Crystal record: NaCu2AsSe4 (P-42m)

NaCu2AsSe4 was built from AgCu2VSe4 (P-42m; itself a constructed crystal) by replacing V by As, then replacing Ag by Na.

Structure relaxed by PBEsol in the program GPAW. Also run on that structure: the hybrid HSE06 (VASP). Relaxed separately: the machine-learned potential PET-OMAD-S and r2SCAN (VASP).

Computing times, on virtual CPUs of a shared AMD EPYC server
Method | k-points | One run
PBEsol (GPAW) | 7×7×7 | 2 min on 2 CPUs
r2SCAN (VASP) | 7×7×7 | not given
HSE06 (VASP) | 6×6×6 | not given
PET-OMAD-S | n/a | under 1 s on 1 CPU
One run is the wall time to compute the 8-atom cell from scratch, at fixed geometry with those k-points, plus any analysis of its bands, orbitals and charges, which differs between methods. HSE06 (VASP) takes its exact exchange from every second k-point along each axis.

The cell's proportions changed by 25% as it relaxed. A machine-learned potential finds that this structure, once disturbed, distorts and gains at least 47 meV per atom. Optical values are for the mean permittivity over polarisations, from direct transitions, broadened by 0.1 eV or more, and lack excitons, local fields and phonons. They have a k-mesh of their own (12×12×12), which can leave them a few per cent off. Free electrons have Gaussian fillings of 0.2 eV here, and an assumed damping of 0.1 eV. In tests on known metals, the reflectance of orange or red light was typically 5 points off, but up to 30 in coloured ones such as copper and gold. In tests on known crystals, the index and extinction at 193 nm were typically 0.1 off, and at times 0.6. HSE06 tends to make a metal's bands too wide and its moments too large, so a GGA is often nearer to measurement. The density of states is a broadened average over interpolated bands, and can be 20% or more from the value at the Fermi level itself.

The crystal is tetragonal (P-42m). Its primitive cell in fractional coordinates:
a, b, c = 5.179, 5.179, 6.919 Å; α, β, γ = 90°, 90°, 90°
As 0 0 0.5
Cu 0.5 0 0.5
Cu 0 0.5 0.5
Se 0.3056 0.3056 0.2812
Se 0.3056 0.6944 0.7188
Se 0.6944 0.6944 0.2812
Se 0.6944 0.3056 0.7188
Na 0 0 0

Property | PBEsol | HSE06 | PET-OMAD-S | r2SCAN
Formation energy (eV/atom) | −0.176 | n/a | −0.161 | −0.225
Volume per atom (Å³) | 23.20 | n/a | 23.44 | 24.13
Reflectance at 589 nm (%) | 32.4 | n/a | n/a | 35.1
Refractive index at 589 nm | 2.07 | n/a | n/a | 2.21
Extinction coefficient at 193 nm | 1.71 | n/a | n/a | 1.58
Density of states at E_F (states/eV per atom) | 0.34 | 0.21 | n/a | 0.39

It has no band gap in PBEsol, and the states at the Fermi level are mainly Se p and Cu d. It has none in HSE06 either.

At 0 K, PET-OMAD-S finds it unstable, with imaginary vibration at the zone centre (down to 128i cm⁻¹).